Relaxed point defects in Bi2Si3O9 (P63/m)

Each is one defect in a periodic cell, named by the atoms that it adds and removes. Nearby atoms may have rearranged, and its site needn't be the most stable one. Unless it was free, the lattice is the bulk crystal's, which may come from another functional.

Si in place of one O atom (Bi12O53Si19, charge -3, atomic moments summing to 0.7 μB), loosely relaxed in r2SCAN:
84
Lattice="0 0 9.5099 10.2653 5.9267 0 0 11.8534 0" pbc="T T T"
Bi 0.03 3.894 0.301
Bi 6.778 4.138 0.298
Bi 3.461 9.85 0.289
O 6.015 6.409 0.946
O 5.857 9.537 0.869
O 9.359 12.234 0.896
O 1.765 7.853 1.013
O 5.141 13.895 1.019
O 2.393 3.337 1.065
O 8.675 7.983 1.055
O 2.643 12.261 1.061
O 9.431 15.226 1.076
O 4.413 4.722 2.005
O 0.539 1.395 2.342
Si 2.906 4.217 2.316
O 1.938 5.545 2.346
O 8.846 5.575 2.275
Si 5.147 6.178 2.293
Si 6.207 10.213 2.295
O 7.781 10.727 2.257
Si 8.507 12.214 2.268
O 7.307 13.323 2.298
Si 2.284 7.14 2.371
Si 9.158 7.186 2.375
O 3.92 7.269 2.376
O 1.098 10.674 2.388
O 5.298 11.589 2.356
Si 1.752 12.189 2.4
Si 5.67 13.168 2.357
Si 9.801 16.093 2.378
O 5.655 9.297 3.489
O 9.542 12.392 3.481
O 6.002 5.965 3.614
O 2.766 3.495 3.731
O 1.795 7.905 3.705
O 5.208 13.881 3.722
O 8.729 7.822 3.776
O 2.627 12.293 3.752
O 9.415 15.365 3.761
Bi 10.135 9.813 4.39
Bi 3.5 9.882 4.512
Bi 6.866 15.812 4.505
Bi 3.466 2.009 5.029
Bi 0.007 7.821 4.966
Bi 6.863 8.031 5.247
Si 7.837 10.518 5.222
O 0.862 5.528 5.713
O 0.965 2.468 5.79
O 5.127 3.841 5.84
O 4.356 8.433 5.84
O 1.692 9.806 5.822
O 4.413 11.361 5.846
O 7.792 14.116 5.791
O 7.678 5.291 5.916
Si 0.56 1.633 7.103
O 2.939 4.445 7.072
Si 4.575 4.634 7.132
Si 1.713 5.541 7.072
O 4.876 6.225 7.116
O 9.29 7.015 7.051
O 2.4 7.052 7.124
Si 3.948 7.574 7.143
O 1.53 12.149 7.123
Si 8.598 5.523 7.191
Si 1.203 10.543 7.161
Si 7.346 13.592 7.244
O 9.834 16.309 7.23
Si 5.128 11.549 7.281
O 5.772 13.072 7.269
Si 7.938 10.732 7.397
O 8.283 12.326 7.744
O 6.308 10.551 7.755
O 0.86 5.437 8.439
O 7.679 14.663 8.393
O 0.905 2.388 8.493
O 5.038 3.992 8.535
O 4.31 8.354 8.503
O 1.701 9.811 8.51
O 8.59 9.751 8.519
O 4.052 11.503 8.493
O 7.769 5.61 8.579
Bi 6.898 7.997 9.118
Bi 0.015 7.855 9.229
Bi 3.398 13.791 9.25

Si in place of one Bi atom (Bi11O54Si19, charge +1), loosely relaxed in r2SCAN:
84
Lattice="0 0 9.5099 10.2653 5.9267 0 0 11.8534 0" pbc="T T T"
Bi 3.422 9.877 0.301
Bi 6.846 15.802 0.276
O 2.478 3.485 0.991
O 8.611 7.959 1
O 9.439 12.249 0.988
O 5.991 6.343 1.058
O 1.725 7.94 1.073
O 5.948 9.373 1.069
O 2.594 12.32 1.071
O 5.194 13.869 1.057
O 9.347 15.339 1.06
Si 8.57 12.182 2.345
O 7.348 13.282 2.346
O 0.482 1.471 2.445
Si 2.85 4.267 2.351
O 4.414 4.774 2.361
O 8.775 5.639 2.363
Si 5.075 6.279 2.393
Si 2.235 7.205 2.418
Si 9.113 7.247 2.354
O 3.875 7.381 2.389
Si 6.332 10.181 2.414
O 1.037 10.734 2.389
O 7.879 10.694 2.444
O 5.36 11.515 2.385
Si 1.702 12.244 2.416
Si 5.715 13.105 2.388
Si 9.749 16.168 2.394
O 1.908 5.609 2.451
O 2.5 3.431 3.698
O 5.971 6.342 3.738
O 8.574 7.966 3.707
O 9.462 12.298 3.697
O 5.218 13.848 3.737
O 9.354 15.362 3.739
O 1.749 7.967 3.76
O 5.917 9.38 3.756
O 2.605 12.285 3.758
Bi 0 3.944 4.402
Bi 3.422 9.88 4.542
Bi 6.849 15.806 4.463
Bi 6.829 7.865 5.001
Bi 3.467 13.834 4.995
Bi 10.239 13.851 4.993
O 0.87 2.475 5.793
O 5.135 3.907 5.779
O 0.846 5.441 5.781
O 7.664 5.459 5.779
O 4.296 8.365 5.832
O 1.678 9.886 5.833
O 8.551 9.862 5.787
O 4.305 11.39 5.827
O 7.74 14.345 5.781
Si 1.817 5.514 7.039
Si 8.004 10.668 7.046
Si 0.446 1.598 7.053
O 2.999 4.419 7.098
Si 4.646 4.625 7.133
Si 8.528 5.518 7.134
O 9.172 7.049 7.106
O 8.363 12.239 7.099
Si 7.36 13.562 7.134
O 4.92 6.234 7.161
O 2.395 7.014 7.233
Si 3.953 7.569 7.187
O 6.417 10.421 7.249
Si 1.157 10.573 7.192
Si 5.157 11.493 7.188
O 5.829 12.997 7.164
O 9.783 16.329 7.163
O 1.454 12.2 7.252
O 0.669 2.553 8.431
O 0.882 5.236 8.42
O 8.721 10 8.424
O 5.118 3.885 8.485
O 7.649 5.477 8.485
O 4.322 8.374 8.529
O 1.667 9.842 8.532
O 4.267 11.411 8.526
O 7.767 14.339 8.487
Si 0.003 3.957 8.693
Bi 6.827 7.846 9.324
Bi 3.471 13.843 9.326
Bi 10.231 13.866 9.328

Bi in place of one O atom (Bi13O53Si18, charge +1), loosely relaxed in r2SCAN:
84
Lattice="0 0 9.5099 10.2653 5.9267 0 0 11.8534 0" pbc="T T T"
Bi 0.108 3.971 0.231
Bi 6.776 4.017 0.308
Bi 3.351 9.832 0.271
O 9.463 12.313 0.817
O 2.442 3.494 1.028
O 6.044 6.325 1.017
O 1.796 7.91 0.977
O 8.588 7.923 1.105
O 5.906 9.218 1.141
O 2.609 12.324 1.136
O 5.119 13.877 1.052
O 9.422 15.236 1.087
O 7.933 10.767 2.106
Si 8.6 12.296 2.163
O 4.476 4.763 2.281
Si 5.128 6.264 2.337
Si 2.299 7.21 2.346
Si 6.408 10.185 2.298
O 5.406 11.491 2.323
Si 5.693 13.107 2.34
O 7.331 13.324 2.251
Si 2.926 4.263 2.361
O 8.787 5.546 2.352
O 1.978 5.612 2.418
Si 9.111 7.143 2.413
O 3.939 7.374 2.362
O 1.063 10.69 2.424
Si 9.779 16.087 2.403
O 0.477 1.414 2.451
Si 1.715 12.204 2.463
O 9.55 12.42 3.468
O 2.67 3.424 3.706
O 5.999 6.267 3.701
O 1.827 8.009 3.675
O 8.609 7.8 3.807
O 6.285 9.502 3.804
O 2.598 12.252 3.824
O 5.256 13.775 3.755
O 9.382 15.342 3.788
Bi 0.029 3.912 4.325
Bi 6.896 15.618 4.518
Bi 3.47 9.909 4.561
Bi 0.117 7.878 4.948
Bi 7.612 11.004 4.966
Bi 3.486 13.841 5.033
Bi 6.868 7.583 5.071
O 0.823 5.487 5.654
O 4.416 8.354 5.745
O 0.832 2.557 5.804
O 5.172 3.829 5.828
O 7.639 5.423 5.814
O 1.748 9.804 5.838
O 7.731 14.113 5.818
O 4.471 11.308 5.881
O 2.974 4.449 6.991
Si 1.732 5.517 6.998
O 2.4 7.032 6.99
O 1.457 12.196 7.024
Si 0.484 1.673 7.102
Si 4.607 4.633 7.116
Si 8.568 5.532 7.149
O 4.933 6.24 7.081
O 9.201 7.054 7.072
Si 3.943 7.566 7.082
Si 1.167 10.598 7.126
O 9.796 16.315 7.088
O 5.751 13.031 7.338
Si 7.31 13.541 7.28
Si 5.045 11.535 7.371
Si 7.762 10.623 7.515
O 8.261 12.2 7.532
O 6.19 10.509 7.952
O 0.878 5.429 8.361
O 4.237 8.385 8.437
O 8.608 9.648 8.441
O 0.896 2.378 8.499
O 5.055 3.98 8.52
O 7.713 5.516 8.518
O 1.598 9.901 8.524
O 3.902 11.524 8.492
O 7.75 14.512 8.466
Bi 0.042 7.978 9.167
Bi 3.356 1.954 9.274
Bi 6.907 7.851 9.274

Bi in place of one O atom (Bi13O53Si18, charge +3), loosely relaxed in r2SCAN:
84
Lattice="0 0 9.5099 10.2653 5.9267 0 0 11.8534 0" pbc="T T T"
Bi 0.112 3.942 0.211
Bi 6.779 4.021 0.301
Bi 3.374 9.782 0.264
O 2.444 3.498 1.007
O 5.964 6.324 1.011
O 1.796 7.912 0.983
O 9.561 12.323 1.029
O 5.06 13.968 1.034
O 8.572 7.937 1.102
O 5.886 9.243 1.074
O 2.534 12.339 1.069
O 9.403 15.307 1.09
O 5.339 11.531 2.216
Si 8.535 12.297 2.229
O 7.282 13.336 2.178
Si 2.883 4.276 2.346
Si 6.301 10.196 2.264
O 7.852 10.774 2.273
Si 5.637 13.145 2.273
O 4.428 4.768 2.382
O 1.898 5.596 2.432
O 8.774 5.601 2.434
Si 5.086 6.277 2.362
Si 2.24 7.201 2.361
Si 9.085 7.206 2.45
O 3.879 7.369 2.414
Si 1.693 12.243 2.436
Si 9.757 16.133 2.426
O 0.464 1.485 2.512
O 1.038 10.733 2.46
O 2.492 3.444 3.714
O 6.004 6.326 3.696
O 1.703 7.97 3.677
O 5.239 13.777 3.72
O 8.568 7.931 3.812
O 6.148 9.604 3.802
O 2.628 12.285 3.763
O 9.19 12.309 3.75
O 9.356 15.323 3.783
Bi 0.369 3.829 4.366
Bi 3.393 9.886 4.502
Bi 6.866 15.728 4.496
Bi 7.29 11.421 4.784
Bi 0.073 7.977 5.046
Bi 6.828 7.679 5.061
Bi 3.538 13.757 5.052
O 0.838 5.412 5.722
O 4.36 8.397 5.734
O 0.966 2.441 5.806
O 5.123 3.858 5.764
O 7.63 5.47 5.811
O 1.66 9.79 5.787
O 4.388 11.4 5.788
O 7.689 14.143 5.784
O 4.933 6.253 7.033
O 2.392 7.044 7.011
Si 0.538 1.613 7.131
O 2.979 4.451 7.063
Si 4.615 4.644 7.092
Si 1.752 5.525 7.069
Si 8.566 5.547 7.144
O 9.249 7.045 7.066
Si 3.941 7.574 7.071
Si 1.148 10.549 7.134
O 1.504 12.136 7.1
O 9.773 16.297 7.097
O 6.353 10.424 7.327
Si 7.993 10.628 7.257
Si 5.093 11.489 7.254
O 5.786 12.991 7.264
Si 7.319 13.571 7.264
O 8.298 12.227 7.398
O 8.699 9.654 8.274
O 0.872 5.458 8.417
O 4.289 8.371 8.429
O 0.942 2.381 8.491
O 5.117 3.958 8.458
O 7.711 5.538 8.516
O 1.623 9.806 8.484
O 4.126 11.403 8.512
O 7.755 14.471 8.494
Bi 3.345 1.942 9.232
Bi 0.028 7.99 9.229
Bi 6.894 7.799 9.257

Bi in place of one O atom (Bi13O53Si18, charge +5), loosely relaxed in r2SCAN:
84
Lattice="0 0 9.5099 10.2653 5.9267 0 0 11.8534 0" pbc="T T T"
Bi 3.222 9.853 0.145
Bi 0.109 3.733 0.314
Bi 6.712 3.897 0.471
O 6.566 10.262 0.506
O 2.422 3.464 0.955
O 1.724 7.89 0.951
O 8.681 7.943 0.963
O 2.628 12.311 1.038
O 9.461 12.252 1.034
O 5.236 13.78 1.027
O 6.101 6.34 1.075
O 9.319 15.289 1.145
O 4.485 4.727 2.208
Si 6.529 10.283 2.195
Si 2.953 4.256 2.258
Si 5.11 6.255 2.341
Si 2.247 7.194 2.316
O 3.879 7.304 2.279
O 0.534 1.532 2.385
O 1.924 5.558 2.408
O 8.8 5.641 2.377
Si 9.142 7.223 2.366
O 1.041 10.749 2.364
Si 1.742 12.239 2.374
Si 8.656 12.259 2.441
Si 5.753 13.085 2.401
O 7.387 13.297 2.411
Si 9.758 16.163 2.428
O 5.454 11.481 2.493
O 8.036 10.732 2.602
O 6.036 8.971 2.956
O 2.576 3.414 3.636
O 1.807 8.01 3.646
O 5.927 6.181 3.736
O 8.669 7.986 3.701
O 2.611 12.275 3.734
O 9.603 12.345 3.745
O 5.225 13.862 3.725
O 9.403 15.409 3.823
Bi 0.484 3.904 3.936
Bi 3.389 9.841 4.392
Bi 6.92 15.614 4.646
Bi 6.749 7.816 4.724
Bi 0.134 8.029 5.006
Bi 3.621 13.635 5.052
O 1.046 5.401 5.49
O 4.364 11.443 5.638
O 4.367 8.365 5.69
O 1.718 9.854 5.747
O 7.555 5.474 5.829
O 7.786 13.912 5.927
O 0.238 2.91 5.976
O 5.225 3.757 5.97
Bi 9.261 10.743 6.523
O 1.309 12.294 6.759
Si 1.858 5.503 6.919
Si 1.097 10.664 7.006
O 9.734 16.331 6.991
Si 0.316 1.696 7.1
O 3.015 4.413 7.11
Si 8.488 5.505 7.132
O 4.954 6.243 7.14
O 2.422 7.013 7.052
Si 3.98 7.585 7.071
Si 4.976 11.496 7.126
Si 4.663 4.624 7.214
O 9.06 7.057 7.237
O 5.623 13.02 7.276
O 6.184 10.406 7.396
Si 7.181 13.522 7.374
O 0.571 5.261 7.963
O 7.905 12.12 8.065
O 3.91 11.449 8.322
O 4.265 8.43 8.411
O 8.536 9.715 8.358
O 1.5 10.003 8.438
O 0.884 2.325 8.477
O 7.633 14.568 8.489
O 7.661 5.463 8.555
Si 7.234 10.687 8.611
O 5.028 3.991 8.655
Bi 7.002 7.477 9.095
Bi 3.487 13.759 9.21
Bi 10.151 13.908 9.306

Bi in place of one O atom (Bi13O53Si18, charge -1), loosely relaxed in r2SCAN:
84
Lattice="0 0 9.5099 10.2653 5.9267 0 0 11.8534 0" pbc="T T T"
Bi 0.099 3.951 0.272
Bi 6.756 4.156 0.341
Bi 3.406 9.846 0.266
O 5.9 9.486 0.806
O 9.398 12.227 0.807
O 6.001 6.47 0.946
O 1.736 7.861 0.979
O 8.564 7.944 1.048
O 2.448 3.426 1.054
O 2.595 12.285 1.089
O 5.117 13.845 1.07
O 9.395 15.204 1.084
O 4.481 4.791 2.125
Si 6.304 10.134 2.221
O 7.864 10.692 2.173
Si 8.554 12.205 2.176
Si 2.961 4.255 2.338
O 8.78 5.544 2.282
Si 5.134 6.301 2.3
Si 2.259 7.179 2.35
O 3.889 7.36 2.329
O 7.32 13.265 2.267
O 0.457 1.401 2.352
O 1.972 5.573 2.388
Si 9.082 7.153 2.354
O 1.043 10.682 2.407
O 5.356 11.478 2.38
Si 1.694 12.201 2.417
Si 5.685 13.083 2.371
Si 9.758 16.076 2.384
O 5.857 9.093 3.368
O 9.628 12.39 3.363
O 6.016 6.198 3.628
O 2.795 3.471 3.723
O 8.62 7.813 3.742
O 1.782 7.97 3.682
O 2.564 12.293 3.778
O 5.254 13.772 3.767
O 9.36 15.345 3.771
Bi 0.075 3.898 4.315
Bi 3.421 9.896 4.522
Bi 6.886 15.748 4.547
Bi 0.01 7.797 4.914
Bi 6.798 7.885 4.972
Bi 3.498 13.831 5.026
Bi 7.74 10.76 5.112
O 0.958 5.504 5.599
O 4.329 8.367 5.738
O 0.903 2.522 5.797
O 1.704 9.812 5.825
O 7.731 14.141 5.815
O 5.153 3.836 5.877
O 7.646 5.351 5.895
O 4.401 11.337 5.862
Si 1.73 5.523 7.014
Si 0.512 1.662 7.102
O 2.959 4.447 7.066
O 4.895 6.254 7.107
O 2.377 7.044 7.09
O 9.229 7.06 7.061
Si 3.92 7.578 7.091
Si 1.174 10.58 7.144
O 1.485 12.182 7.067
Si 4.59 4.651 7.154
Si 8.571 5.543 7.187
O 9.807 16.331 7.175
Si 5.073 11.562 7.314
O 5.708 13.094 7.29
Si 7.265 13.654 7.286
Si 7.888 10.824 7.579
O 6.263 10.578 7.815
O 8.2 12.416 7.863
O 0.798 5.411 8.326
O 4.266 8.422 8.411
O 7.625 14.761 8.378
O 0.891 2.394 8.494
O 1.647 9.859 8.511
O 3.98 11.516 8.499
O 5.018 4.037 8.581
O 7.746 5.621 8.579
O 8.575 9.775 8.578
Bi 0.004 7.918 9.189
Bi 6.909 7.952 9.161
Bi 3.388 13.796 9.28

Bi in place of one O atom (Bi13O53Si18, charge -3), loosely relaxed in r2SCAN:
84
Lattice="0 0 9.5099 10.2653 5.9267 0 0 11.8534 0" pbc="T T T"
Bi 6.733 4.168 0.313
Bi 3.405 9.796 0.281
Bi 0.075 3.966 0.58
O 5.839 9.513 0.798
O 9.393 12.165 0.79
O 5.997 6.5 0.935
O 1.736 7.798 0.956
O 8.546 7.949 1.034
O 5.086 13.888 1.032
O 2.476 3.391 1.144
O 2.611 12.23 1.117
O 9.388 15.126 1.083
O 7.739 10.781 2.133
Si 8.519 12.242 2.144
O 4.509 4.821 2.157
O 8.753 5.511 2.181
Si 6.221 10.202 2.206
O 7.289 13.309 2.183
O 0.436 1.328 2.313
Si 5.151 6.341 2.3
Si 9.062 7.106 2.302
Si 2.263 7.181 2.348
O 3.894 7.389 2.324
Si 5.652 13.15 2.343
Si 2.999 4.26 2.394
O 2.013 5.579 2.405
O 1.014 10.635 2.395
O 5.272 11.539 2.368
Si 1.677 12.143 2.423
Si 9.716 16.025 2.361
O 9.591 12.546 3.288
O 5.815 9.167 3.369
O 6.034 6.272 3.624
O 8.619 7.74 3.705
O 1.784 7.991 3.663
O 5.258 13.848 3.73
O 2.824 3.519 3.791
O 2.503 12.281 3.806
O 9.305 15.395 3.785
Bi 0.021 3.692 4.051
Bi 3.406 9.921 4.503
Bi 6.879 15.735 4.564
Bi 0.013 7.74 4.926
Bi 6.821 7.98 4.966
Bi 3.429 1.991 5.127
Bi 7.863 10.799 5.074
O 0.951 5.634 5.484
O 4.415 8.452 5.723
O 1.677 9.772 5.784
O 7.676 14.117 5.8
O 5.15 3.874 5.923
O 7.709 5.362 5.891
O 4.304 11.324 5.895
O 1.366 2.374 6.106
Si 1.694 5.67 6.914
O 2.929 4.593 7.049
O 2.436 7.161 6.955
Si 3.974 7.636 7.048
O 4.939 6.311 7.071
O 9.394 7.006 7.051
Si 4.557 4.722 7.159
Si 8.635 5.54 7.183
Si 1.18 10.434 7.169
O 9.81 16.247 7.206
Si 0.704 1.534 7.286
Si 5.051 11.525 7.308
O 1.574 11.985 7.28
O 5.655 13.064 7.274
Si 7.198 13.643 7.27
Si 7.925 10.797 7.581
O 6.271 10.53 7.688
O 8.122 12.416 7.873
O 0.764 5.679 8.227
O 7.516 14.785 8.323
O 4.315 8.434 8.4
O 1.689 9.643 8.476
O 4.956 4.141 8.606
O 7.78 5.641 8.56
O 4.031 11.463 8.555
O 8.491 9.814 8.717
O 0.922 2.141 8.767
Bi 0.032 7.79 9.102
Bi 6.918 8.013 9.118
Bi 3.293 1.93 9.275

Bi in place of one O atom (Bi13O53Si18, charge +2, atomic moments summing to 0.8 μB), loosely relaxed in r2SCAN:
84
Lattice="0 0 9.5099 10.2653 5.9267 0 0 11.8534 0" pbc="T T T"
Bi 0.12 3.952 0.237
Bi 6.783 4.009 0.31
Bi 3.366 9.805 0.273
O 9.533 12.333 0.928
O 2.453 3.481 1.037
O 5.996 6.311 1.014
O 1.803 7.919 0.981
O 5.123 13.9 1.021
O 8.574 7.928 1.112
O 5.885 9.226 1.094
O 2.589 12.333 1.119
O 9.415 15.277 1.088
O 7.907 10.76 2.11
Si 8.579 12.285 2.199
O 7.319 13.325 2.241
Si 6.371 10.186 2.26
O 5.384 11.504 2.276
Si 5.677 13.119 2.306
Si 2.894 4.268 2.37
O 4.444 4.755 2.362
O 1.929 5.605 2.421
O 8.785 5.574 2.398
Si 5.107 6.259 2.355
Si 2.272 7.206 2.351
Si 9.101 7.175 2.438
O 3.912 7.362 2.392
O 1.054 10.714 2.441
Si 9.773 16.112 2.414
O 0.475 1.453 2.485
Si 1.708 12.226 2.456
O 9.397 12.343 3.619
O 2.533 3.449 3.735
O 6.012 6.284 3.698
O 1.772 7.989 3.676
O 5.225 13.791 3.717
O 8.602 7.863 3.822
O 6.234 9.529 3.78
O 2.606 12.27 3.81
O 9.378 15.331 3.785
Bi 0.204 3.873 4.373
Bi 3.449 9.897 4.541
Bi 6.892 15.656 4.513
Bi 7.459 11.181 4.862
Bi 0.096 7.919 4.993
Bi 3.505 13.817 5.033
Bi 6.852 7.613 5.064
O 0.817 5.442 5.713
O 4.402 8.361 5.735
O 0.889 2.51 5.83
O 5.156 3.834 5.801
O 7.641 5.438 5.814
O 1.73 9.793 5.826
O 4.501 11.325 5.832
O 7.716 14.106 5.804
O 2.982 4.443 7.018
Si 1.751 5.515 7.048
O 2.402 7.03 6.996
Si 0.51 1.639 7.136
Si 4.617 4.632 7.109
O 4.94 6.24 7.065
O 9.226 7.043 7.08
Si 3.948 7.564 7.076
Si 1.167 10.573 7.134
O 1.485 12.168 7.057
O 9.794 16.302 7.086
Si 8.572 5.53 7.151
Si 5.085 11.505 7.334
O 5.78 13.005 7.336
Si 7.324 13.551 7.282
Si 7.879 10.632 7.431
O 8.298 12.216 7.509
O 6.28 10.446 7.743
O 8.695 9.635 8.343
O 0.901 5.434 8.411
O 4.26 8.378 8.43
O 0.926 2.365 8.518
O 5.085 3.965 8.497
O 7.715 5.518 8.52
O 1.608 9.864 8.517
O 3.987 11.468 8.491
O 7.768 14.508 8.472
Bi 0.039 7.99 9.196
Bi 3.363 1.941 9.258
Bi 6.897 7.815 9.269

Bi in place of one O atom (Bi13O53Si18, charge +4, atomic moments summing to 0.7 μB), loosely relaxed in r2SCAN:
84
Lattice="0 0 9.5099 10.2653 5.9267 0 0 11.8534 0" pbc="T T T"
Bi 0.132 3.97 0.163
Bi 3.276 9.727 0.156
Bi 6.682 3.987 0.377
O 6.602 10.2 0.521
O 2.448 3.446 0.981
O 6.052 6.379 1
O 1.76 7.884 0.974
O 8.631 7.914 0.987
O 2.606 12.28 1.029
O 5.239 13.814 0.978
O 9.584 12.273 1.247
O 9.312 15.217 1.152
O 4.472 4.735 2.218
Si 6.516 10.305 2.196
Si 2.929 4.248 2.293
O 8.779 5.592 2.339
Si 5.118 6.25 2.312
Si 2.27 7.172 2.338
Si 9.126 7.171 2.337
O 3.903 7.324 2.314
O 0.516 1.462 2.423
O 1.945 5.568 2.424
O 1.034 10.703 2.353
O 5.437 11.515 2.441
Si 1.739 12.189 2.372
Si 5.729 13.129 2.361
O 7.368 13.326 2.412
Si 9.747 16.12 2.408
Si 8.629 12.293 2.535
O 7.996 10.777 2.682
O 6.014 9.032 3.027
O 2.573 3.385 3.65
O 5.993 6.172 3.679
O 8.675 7.918 3.704
O 1.816 8.007 3.655
O 2.63 12.231 3.723
O 5.195 13.9 3.682
O 9.428 15.426 3.849
O 9.422 12.438 3.961
Bi 0.374 3.504 4.078
Bi 3.488 9.926 4.354
Bi 6.896 15.571 4.672
Bi 6.736 7.806 4.751
Bi 3.554 13.705 5.042
Bi 0.284 8.202 5.094
O 0.936 2.24 5.617
O 4.408 8.385 5.627
O 4.433 11.417 5.633
O 0.705 5.155 5.775
O 1.785 9.879 5.78
Bi 8.759 11.394 5.83
O 5.182 3.733 5.939
O 7.581 5.424 5.853
O 7.632 13.612 5.947
O 2.378 6.986 6.769
Si 3.931 7.547 6.946
O 2.952 4.42 7.004
Si 1.734 5.487 7.026
O 4.918 6.225 6.996
O 9.797 16.31 6.992
Si 0.519 1.617 7.059
Si 8.571 5.532 7.112
O 9.22 7.062 7.082
Si 1.167 10.568 7.134
Si 4.582 4.629 7.155
Si 4.958 11.48 7.156
O 1.485 12.153 7.182
O 6.26 10.501 7.398
O 5.464 13.054 7.357
Si 7.03 13.534 7.478
O 7.492 14.86 8.206
O 0.935 2.546 8.301
O 4.187 8.332 8.33
O 8.617 9.89 8.314
O 3.876 11.304 8.311
O 0.889 5.558 8.407
O 1.51 9.739 8.484
O 7.683 12.338 8.462
O 4.94 4.075 8.629
O 7.78 5.584 8.562
Si 7.306 10.754 8.643
Bi 7.06 7.575 9.084
Bi 3.422 13.778 9.223
Bi 10.206 13.798 9.33

Bi in place of one O atom (Bi13O53Si18, charge -2, atomic moments summing to 0.7 μB), loosely relaxed in r2SCAN:
84
Lattice="0 0 9.5099 10.2653 5.9267 0 0 11.8534 0" pbc="T T T"
Bi 0.094 3.961 0.344
Bi 6.747 4.158 0.318
Bi 3.419 9.828 0.289
O 5.874 9.491 0.802
O 9.391 12.208 0.804
O 6.008 6.486 0.944
O 1.734 7.845 0.982
O 8.563 7.97 1.049
O 5.118 13.853 1.044
O 2.46 3.417 1.073
O 2.599 12.272 1.093
O 9.393 15.186 1.062
O 4.487 4.804 2.126
O 7.802 10.728 2.142
O 8.776 5.551 2.217
Si 6.265 10.16 2.213
Si 8.54 12.212 2.171
O 0.461 1.385 2.338
Si 2.969 4.258 2.35
Si 5.141 6.313 2.299
Si 9.087 7.152 2.336
O 3.896 7.374 2.326
O 7.309 13.279 2.252
O 1.992 5.582 2.39
Si 2.265 7.183 2.356
O 1.031 10.668 2.391
O 5.314 11.5 2.374
Si 1.689 12.181 2.414
Si 5.669 13.109 2.364
Si 9.738 16.069 2.359
O 9.612 12.443 3.346
O 5.843 9.109 3.359
O 6.022 6.222 3.627
O 2.797 3.491 3.738
O 8.629 7.781 3.738
O 1.788 7.975 3.685
O 5.231 13.809 3.741
O 2.547 12.277 3.782
O 9.332 15.373 3.756
Bi 0.028 3.854 4.239
Bi 3.415 9.905 4.525
Bi 6.87 15.734 4.556
Bi 0 7.785 4.93
Bi 6.819 7.941 4.988
Bi 3.429 1.982 5.069
Bi 7.726 10.779 5.084
O 0.929 5.605 5.584
O 4.355 8.395 5.746
O 1.151 2.365 5.843
O 1.692 9.778 5.82
O 7.696 14.117 5.796
O 5.151 3.856 5.901
O 7.68 5.341 5.895
O 4.344 11.323 5.892
O 2.937 4.511 7.047
Si 1.707 5.593 6.996
O 9.32 7.024 7.045
Si 0.623 1.591 7.142
O 4.911 6.276 7.102
O 2.401 7.095 7.092
Si 3.943 7.602 7.094
Si 4.568 4.68 7.158
Si 8.606 5.535 7.185
Si 1.184 10.499 7.173
O 1.545 12.075 7.189
O 9.814 16.284 7.207
Si 5.06 11.546 7.319
O 5.678 13.082 7.288
Si 7.23 13.649 7.272
Si 7.894 10.818 7.566
O 6.262 10.56 7.777
O 8.165 12.419 7.864
O 0.796 5.496 8.328
O 7.566 14.786 8.332
O 4.302 8.428 8.424
O 0.925 2.334 8.55
O 1.674 9.747 8.512
O 4.004 11.493 8.537
O 4.977 4.083 8.598
O 7.766 5.637 8.572
O 8.548 9.794 8.615
Bi 6.922 7.982 9.134
Bi 0.019 7.864 9.158
Bi 3.366 13.79 9.267

Bi in place of one O atom (Bi13O53Si18, charge -4, atomic moments summing to 0.7 μB), loosely relaxed in r2SCAN:
84
Lattice="0 0 9.5099 10.2653 5.9267 0 0 11.8534 0" pbc="T T T"
Bi 6.707 4.179 0.3
Bi 3.43 9.818 0.283
Bi 10.256 9.819 0.665
O 5.802 9.551 0.798
O 9.409 12.145 0.859
O 6.02 6.476 0.979
O 1.794 7.784 0.964
O 5.115 14.041 0.957
O 8.608 7.979 1.077
O 2.632 12.247 1.071
O 9.445 15.127 1.077
O 2.398 3.335 1.154
O 4.444 4.767 2.045
O 7.304 13.388 2.138
O 8.803 5.526 2.18
Si 6.097 10.328 2.18
O 7.653 10.836 2.165
O 5.217 11.712 2.178
Si 8.49 12.265 2.181
O 0.49 1.344 2.301
Si 5.157 6.235 2.321
Si 9.111 7.119 2.349
Si 5.66 13.278 2.258
Si 9.766 16.04 2.345
Si 2.954 4.228 2.371
O 1.974 5.55 2.39
Si 2.287 7.144 2.359
O 3.921 7.314 2.391
O 1.065 10.649 2.372
Si 1.726 12.159 2.393
O 5.542 9.472 3.406
O 9.491 12.52 3.396
O 6.007 6.035 3.648
O 1.779 7.944 3.661
O 5.26 13.935 3.661
O 2.81 3.53 3.793
O 8.718 7.711 3.782
O 2.57 12.297 3.76
O 9.367 15.414 3.771
Bi 10.247 9.593 4.095
Bi 3.469 9.9 4.465
Bi 6.886 15.77 4.524
Bi 0.029 7.794 4.949
Bi 3.451 1.995 5.084
Bi 7.768 10.708 5.062
Bi 6.831 7.935 5.232
O 0.879 5.654 5.571
O 4.435 8.471 5.769
O 1.656 9.693 5.803
O 7.704 14.066 5.78
O 5.159 3.864 5.902
O 7.735 5.32 5.898
O 4.334 11.342 5.86
O 1.388 2.327 6.051
O 2.919 4.571 7.014
Si 1.687 5.664 6.958
O 4.916 6.293 7.049
O 9.437 6.969 7.028
O 2.439 7.152 6.986
Si 4.548 4.71 7.129
Si 3.976 7.631 7.073
Si 0.743 1.486 7.239
Si 8.644 5.527 7.194
Si 1.183 10.386 7.168
O 1.603 11.936 7.221
Si 5.053 11.545 7.285
O 5.661 13.081 7.263
Si 7.218 13.643 7.254
O 9.81 16.228 7.26
Si 7.914 10.797 7.576
O 6.261 10.557 7.7
O 8.131 12.412 7.883
O 0.816 5.646 8.309
O 7.509 14.807 8.292
O 4.328 8.403 8.437
O 1.695 9.621 8.492
O 4.016 11.478 8.517
O 4.941 4.154 8.583
O 7.785 5.669 8.563
O 0.968 2.118 8.705
O 8.449 9.817 8.729
Bi 0.076 7.744 9.145
Bi 6.92 8.02 9.098
Bi 3.263 1.96 9.236
